Relaxed surfaces of SiS2 (P42/nmc)

Miller indices refer to the conventional cell with roughly a = 3.4 Å, c = 11.0 Å. A slab's termination, or an adsorbate's site, needn't be the most stable one. Unless it was free, the lattice is the bulk crystal's, which may come from another functional.

A (001) slab (4 S and 2 Si atoms), relaxed in r2SCAN+rVV10:
6
Lattice="3.3618 0 0 0 3.3618 0 0 0 21.939" pbc="T T F"
S 1.681 0 6.86
Si 1.681 1.681 8.197
S 0 1.681 9.537
S 1.681 0 12.402
Si 0 0 13.742
S 0 1.681 15.079
